Relaxed structures from a DFT study of B on Si's site next to interstitial Fe in Si (Fd-3m)

They can include metastable forms, forms that only their symmetry keeps from distorting, and reference structures, such as a clean host or a free molecule. Many lattices were held, and may come from another functional. Learned potentials proposed many of the starting structures, and made any amorphous part.

A supercell with the defect (1 B, 1 Fe and 215 Si atoms, charge +1, net moment 4 μB), relaxed in HSE06:
217
Lattice="16.3327 0 0 0 0 16.3327 0 -16.3327 0" pbc="T T T"
Si 11.618 -10.06 0.532
Si 14.151 -7.539 0.534
Fe 14.26 -10.081 0.552
Si 0.673 -15.652 0.678
Si 11.567 -15.656 0.68
Si 6.128 -15.644 0.678
Si 3.4 -12.921 0.678
Si 8.863 -12.909 0.679
Si 14.284 -12.944 0.669
Si 0.667 -10.2 0.673
Si 6.128 -10.206 0.678
Si 3.404 -7.489 0.677
Si 8.849 -7.481 0.682
Si 0.657 -4.777 0.677
Si 6.125 -4.766 0.68
Si 11.564 -4.768 0.681
Si 3.396 -2.045 0.678
Si 8.847 -2.045 0.68
Si 14.288 -2.044 0.678
Si 4.762 -14.287 2.041
Si 10.2 -14.295 2.032
Si 15.653 -14.288 2.047
Si 2.026 -11.571 2.044
Si 7.488 -11.566 2.039
Si 12.871 -11.545 2.018
Si 4.766 -8.846 2.038
Si 10.232 -8.838 2.017
Si 12.923 -6.151 2.017
Si 2.057 -6.105 2.024
Si 7.486 -6.122 2.041
Si 4.768 -3.397 2.038
Si 10.207 -3.403 2.042
Si 15.65 -3.402 2.039
Si 2.04 -0.678 2.04
Si 7.485 -0.679 2.039
Si 12.928 -0.684 2.039
Si 15.644 -8.768 2.073
Si 3.402 -15.652 3.401
Si 8.845 -15.655 3.405
Si 14.286 -15.654 3.4
Si 0.679 -12.935 3.408
Si 6.126 -12.928 3.401
Si 11.543 -12.936 3.407
Si 3.4 -10.206 3.394
Si 8.863 -10.206 3.381
Si 14.283 -10.196 3.417
Si 6.127 -7.485 3.401
Si 11.558 -7.477 3.401
Si 0.716 -7.434 3.423
Si 3.411 -4.756 3.405
Si 8.843 -4.761 3.403
Si 14.29 -4.779 3.38
Si 0.679 -2.042 3.401
Si 6.125 -2.039 3.403
Si 11.567 -2.045 3.402
Si 2.044 -14.294 4.767
Si 7.484 -14.291 4.763
Si 12.934 -14.287 4.76
Si 4.762 -11.568 4.759
Si 10.2 -11.56 4.767
Si 15.653 -11.574 4.761
Si 2.044 -8.854 4.765
Si 7.497 -8.846 4.751
Si 12.913 -8.832 4.765
Si 4.768 -6.125 4.763
Si 10.202 -6.119 4.766
Si 15.642 -6.112 4.771
Si 2.043 -3.399 4.763
Si 7.486 -3.401 4.766
Si 12.929 -3.414 4.753
Si 4.764 -0.679 4.763
Si 10.209 -0.683 4.764
Si 15.651 -0.68 4.762
Si 0.678 -15.653 6.125
Si 6.125 -15.653 6.125
Si 11.567 -15.653 6.125
Si 3.402 -12.929 6.125
Si 8.845 -12.933 6.127
Si 14.286 -12.927 6.127
Si 0.673 -10.206 6.125
Si 6.128 -10.206 6.117
Si 11.566 -10.208 6.129
Si 3.407 -7.482 6.128
Si 8.847 -7.486 6.125
Si 14.289 -7.487 6.128
Si 0.684 -4.759 6.129
Si 6.127 -4.764 6.129
Si 11.568 -4.764 6.126
Si 3.404 -2.041 6.126
Si 8.848 -2.044 6.129
Si 14.289 -2.047 6.119
Si 4.764 -14.29 7.484
Si 10.208 -14.292 7.488
Si 15.651 -14.289 7.485
Si 2.04 -11.567 7.484
Si 7.485 -11.566 7.484
Si 12.928 -11.567 7.489
Si 4.771 -8.847 7.492
Si 10.207 -8.844 7.489
Si 15.65 -8.845 7.489
Si 2.043 -6.124 7.488
Si 7.49 -6.126 7.49
Si 12.928 -6.124 7.488
Si 4.766 -3.402 7.486
Si 10.21 -3.405 7.491
Si 15.65 -3.401 7.487
Si 2.042 -0.68 7.485
Si 7.487 -0.681 7.487
Si 12.929 -0.685 7.49
Si 3.404 -15.653 8.846
Si 8.848 -15.656 8.849
Si 0.679 -12.928 8.847
Si 6.125 -12.931 8.844
Si 11.567 -12.93 8.85
Si 8.847 -10.208 8.85
Si 14.288 -10.206 8.849
Si 0.679 -7.484 8.848
Si 3.407 -4.764 8.849
Si 14.29 -4.764 8.849
Si 0.682 -2.041 8.846
Si 6.127 -2.044 8.849
Si 14.289 -15.646 8.852
Si 3.396 -10.206 8.851
Si 6.14 -7.489 8.861
Si 11.57 -7.487 8.852
Si 8.852 -4.769 8.855
Si 11.572 -2.055 8.86
Si 2.042 -14.29 10.204
Si 7.486 -14.293 10.206
Si 12.929 -14.28 10.219
Si 4.767 -11.565 10.203
Si 10.207 -11.569 10.208
Si 15.65 -11.566 10.207
Si 2.031 -8.844 10.218
Si 7.51 -8.845 10.232
Si 12.93 -8.847 10.214
Si 4.77 -6.125 10.21
Si 10.214 -6.13 10.22
Si 15.653 -6.122 10.207
Si 2.045 -3.401 10.206
Si 7.489 -3.405 10.21
Si 12.929 -3.425 10.23
Si 4.765 -0.681 10.207
Si 10.21 -0.686 10.21
Si 15.65 -0.682 10.206
Si 0.684 -15.657 11.564
Si 6.127 -15.656 11.57
Si 11.568 -15.653 11.57
Si 3.41 -12.933 11.561
Si 8.843 -12.931 11.566
Si 14.289 -12.908 11.584
Si 0.657 -10.205 11.583
Si 6.125 -10.207 11.571
Si 11.564 -10.208 11.573
Si 3.404 -7.485 11.569
Si 8.887 -7.495 11.608
Si 14.289 -7.479 11.57
Si 0.681 -4.76 11.565
Si 6.134 -4.769 11.574
Si 11.577 -4.802 11.607
Si 3.407 -2.044 11.57
Si 8.852 -2.05 11.574
Si 14.29 -2.044 11.57
Si 4.768 -14.291 12.93
Si 10.202 -14.294 12.924
Si 15.641 -14.299 12.917
Si 2.057 -11.552 12.911
Si 7.485 -11.568 12.927
Si 4.766 -8.842 12.931
Si 2.046 -6.117 12.922
Si 7.501 -6.13 12.935
Si 4.77 -3.405 12.931
Si 10.214 -3.415 12.935
Si 15.653 -3.402 12.928
Si 2.043 -0.683 12.929
Si 7.49 -0.685 12.931
Si 12.928 -0.683 12.929
Si 12.923 -11.544 12.957
Si 10.268 -8.848 12.99
Si 15.627 -8.836 12.953
Si 12.929 -6.183 12.989
Si 0.716 -12.951 14.239
Si 3.407 -15.655 14.288
Si 8.847 -15.653 14.291
Si 14.289 -15.655 14.292
Si 6.127 -12.928 14.291
Si 11.558 -12.928 14.282
Si 3.404 -10.205 14.294
Si 8.849 -10.209 14.286
Si 14.151 -10.062 14.345
Si 0.677 -7.473 14.279
Si 6.132 -7.487 14.292
Si 3.404 -4.763 14.29
Si 8.887 -4.803 14.3
Si 14.289 -4.765 14.284
Si 6.14 -2.056 14.294
Si 0.679 -2.043 14.29
Si 11.57 -2.047 14.293
Si 11.73 -7.646 14.451
Si 12.913 -14.292 15.638
Si 15.645 -11.601 15.573
Si 10.232 -11.544 15.643
Si 2.029 -8.834 15.639
Si 4.766 -6.126 15.647
Si 15.628 -6.147 15.641
Si 2.031 -3.412 15.649
Si 10.207 -0.684 15.649
Si 2.044 -14.293 15.66
Si 7.497 -14.279 15.651
Si 4.766 -11.565 15.651
B 12.927 -8.866 15.672
Si 7.494 -8.847 15.652
Si 10.269 -6.185 15.653
Si 7.51 -3.427 15.651
Si 12.93 -3.409 15.652
Si 4.771 -0.686 15.652
Si 15.65 -0.683 15.651
